Relaxed surfaces of O13La8Si8Ge10 (P-3m1)

Miller indices refer to the conventional cell with roughly a = 3.9 Å, c = 54.0 Å. A slab's termination, or an adsorbate's site, needn't be the most stable one. Unless it was free, the lattice is the bulk crystal's, which may come from another functional.

A (0001) slab (10 Ge, 8 La, 13 O and 8 Si atoms), relaxed in r2SCAN with the first 31 atoms held:
39
Lattice="3.9416 0 0 -1.9708 3.4135 0 0 0 67.7652" pbc="T T F"
O 0 2.276 12.144
O 1.971 1.138 13.933
La 0 2.276 14.591
O 0 0 16.096
La 1.971 1.138 17.6
O 0 2.276 18.267
O 1.971 1.138 20.031
La 0 2.276 20.707
O 0 0 22.034
Si 0 0 23.681
Ge 0 2.276 24.491
Si 0 2.276 26.885
Ge 1.971 1.138 27.677
Si 1.971 1.138 30.078
Ge 0 0 30.871
Si 0 0 33.274
Ge 0 2.276 34.061
Ge 0 2.276 36.518
Ge 1.971 1.138 37.36
Ge 1.971 1.138 39.817
Si 0 0 40.604
Ge 0 0 43.007
Si 0 2.276 43.8
Ge 0 2.276 46.201
Si 1.971 1.138 46.993
Ge 1.971 1.138 49.386
Si 0 0 50.197
O 0 0 51.844
La 1.971 1.138 53.171
O 0 2.276 53.847
O 1.971 1.138 55.611
O 1.971 1.138 7.878
La 0 2.276 8.481
O 0 0 9.995
La 1.971 1.138 11.486
La 0 2.276 56.278
O 0 0 57.768
La 1.971 1.138 59.282
O 0 2.276 59.885

A (0001) slab (20 Ge, 16 La, 26 O and 16 Si atoms), relaxed in r2SCAN:
78
Lattice="3.9416 0 0 0 6.827 0 0 0 69.5537" pbc="T T F"
O 0 6.712 8.362
La 1.971 0.93 9.223
La 0 4.681 9.458
O 0 2.387 9.815
O 1.971 5.575 10.143
O 1.971 1.104 11.685
O 0 4.562 11.89
La 0 2.243 12.327
La 1.971 5.702 12.548
O 0 0.072 13.906
O 1.971 3.339 13.972
La 1.971 1.159 15.44
La 0 4.502 15.441
O 1.971 5.673 16.057
O 0 2.268 16.153
O 1.971 1.122 17.883
O 0 4.544 17.86
La 1.971 5.679 18.529
La 0 2.262 18.567
O 1.971 3.413 19.875
O 0 6.805 19.873
Si 1.971 3.407 21.522
Si 0 6.812 21.52
Ge 0 2.264 22.329
Ge 1.971 5.68 22.335
Si 0 2.266 24.723
Si 1.971 5.68 24.727
Ge 1.971 1.13 25.517
Ge 0 4.542 25.517
Si 1.971 1.132 27.917
Si 0 4.545 27.917
Ge 1.971 3.408 28.71
Ge 0 6.821 28.709
Si 1.971 3.41 31.113
Si 0 6.824 31.112
Ge 0 2.273 31.9
Ge 1.971 5.686 31.9
Ge 0 2.275 34.356
Ge 1.971 5.689 34.356
Ge 1.971 1.138 35.198
Ge 0 4.551 35.198
Ge 1.971 1.141 37.654
Ge 0 4.554 37.654
Si 0 0.003 38.44
Si 1.971 3.417 38.441
Ge 0 0.005 40.843
Ge 1.971 3.419 40.845
Si 0 2.281 41.637
Si 1.971 5.696 41.636
Ge 0 2.283 44.037
Ge 1.971 5.698 44.037
Si 1.971 1.147 44.831
Si 0 4.56 44.826
Ge 1.971 1.149 47.225
Ge 0 4.56 47.218
Si 0 0.007 48.031
Si 1.971 3.428 48.034
O 0 0.001 49.679
O 1.971 3.436 49.68
La 1.971 1.152 50.987
La 0 4.561 51.025
O 0 2.292 51.67
O 1.971 5.697 51.694
O 1.971 1.145 53.401
O 0 4.568 53.496
La 0 2.254 54.114
La 1.971 5.739 54.113
O 0 0.075 55.582
O 1.971 3.341 55.648
La 0 4.538 57.006
La 1.971 1.171 57.227
O 1.971 5.678 57.664
O 0 2.31 57.869
O 0 4.665 59.411
O 1.971 1.027 59.738
La 1.971 5.559 60.096
La 0 2.483 60.331
O 1.971 3.528 61.192
